Relaxed structures from a DFT study of H2O adsorbed on bare β-Si3N4(0001)

They can include metastable forms and reference structures, such as a clean host or a free molecule. Learned potentials proposed many of the starting structures, and made any amorphous part.

A slab (H20N60OSi45), relaxed in r2SCAN+rVV10 with the first 60 atoms held:
126
Lattice="13.1581 0 0 -6.5791 11.3953 0 0 0 24" pbc="T T F"
H 10.907 0.976 5
H 6.859 1.361 5
H 1.971 1.461 5
H 4.328 4.775 5
H 0.28 5.159 5
H 8.55 5.26 5
H -2.251 8.573 5
H 6.859 8.957 5
H 1.971 9.058 5
H 4.546 1.866 5.36
H -0.657 2.727 5.36
H 9.268 3.005 5.359
H -2.033 5.664 5.36
H 5.922 6.525 5.36
H 2.689 6.803 5.359
H 4.546 9.463 5.36
H -0.657 10.323 5.36
H -3.89 10.602 5.359
N 8.772 0 6.197
Si 10.487 0.212 6.197
Si 7.731 1.379 6.197
Si 1.52 2.207 6.197
N -0.203 2.392 6.197
N 4.609 2.426 6.197
N 8.752 2.779 6.197
N 2.193 3.798 6.197
Si 3.908 4.011 6.197
Si 1.152 5.177 6.197
Si 8.099 6.006 6.197
N -1.97 6.225 6.197
N 6.376 6.191 6.197
N 2.173 6.577 6.197
N -4.386 7.597 6.197
Si -2.672 7.809 6.197
Si 7.731 8.975 6.197
Si 1.52 9.804 6.197
N -0.203 9.989 6.197
N 4.609 10.023 6.197
N -4.406 10.375 6.197
N 4.386 0 7.649
N 10.985 1.02 7.649
N 1.97 1.372 7.649
N 6.782 1.406 7.649
Si 5.059 1.591 7.649
Si -1.152 2.42 7.649
Si 9.251 3.586 7.649
N -2.193 3.799 7.649
N 4.406 4.818 7.649
N 0.203 5.205 7.649
N 8.549 5.171 7.649
Si -1.52 5.389 7.649
Si 5.427 6.218 7.649
Si 2.672 7.384 7.649
N 4.386 7.597 7.649
N -2.173 8.617 7.649
N 1.97 8.969 7.649
N 6.782 9.003 7.649
Si 5.059 9.188 7.649
Si -1.152 10.017 7.649
Si -3.908 11.183 7.649
Si 10.505 0.188 9.076
Si 7.755 1.406 9.066
Si 1.48 2.187 9.124
N -0.236 2.363 9.107
N 4.659 2.419 9.117
N 8.733 2.822 9.111
N 2.198 3.791 9.125
Si 3.909 3.984 9.062
Si 1.166 5.192 9.073
Si 8.07 6.005 9.073
N -1.932 6.216 9.11
N 6.347 6.154 9.114
N 2.165 6.61 9.108
N -4.383 7.596 9.121
Si -2.653 7.78 9.073
Si 7.749 8.998 9.069
Si 1.489 9.801 9.075
N -0.236 9.957 9.119
N 4.651 10.01 9.114
N -4.407 10.405 9.109
N 2.189 11.393 9.12
N 10.893 1.042 10.534
N 4.365 4.791 10.544
N 0.22 5.129 10.528
N 8.597 5.233 10.542
N 6.814 8.912 10.539
N 2.023 9.028 10.546
N 6.821 1.345 10.552
N 2.003 1.423 10.578
Si 5.098 1.548 10.57
Si 9.259 3.611 10.631
N 10.96 3.796 10.576
Si -1.503 5.366 10.628
Si 5.415 6.204 10.637
Si 2.664 7.394 10.634
N 4.383 7.584 10.594
N -2.248 8.618 10.555
Si 5.077 9.168 10.633
Si -1.164 9.989 10.647
Si -3.925 11.219 10.619
N -2.188 11.393 10.629
Si -1.145 2.416 10.65
Si 7.992 1.463 11.786
Si 3.743 3.849 11.779
Si 1.34 5.232 11.789
Si 7.911 6.131 11.8
Si -2.706 7.553 11.796
Si -5.206 9.022 11.784
Si 1.359 9.961 11.794
Si 3.92 11.391 11.8
N -0.256 2.32 12.029
N 4.615 2.444 12.005
N 8.752 2.843 12.042
N -1.934 6.177 12.041
N 6.331 6.164 12.046
N 2.178 6.582 12.018
N -0.224 9.997 12.042
N 4.656 9.989 12.037
N -4.363 10.361 12.017
Si 1.359 2.122 12.089
N 8.804 0.004 12.255
N 2.137 3.79 12.26
N 8.772 7.569 12.264
H 4.175 1.83 12.696
H 2.122 0.4 13.222
O 2.122 1.374 13.324
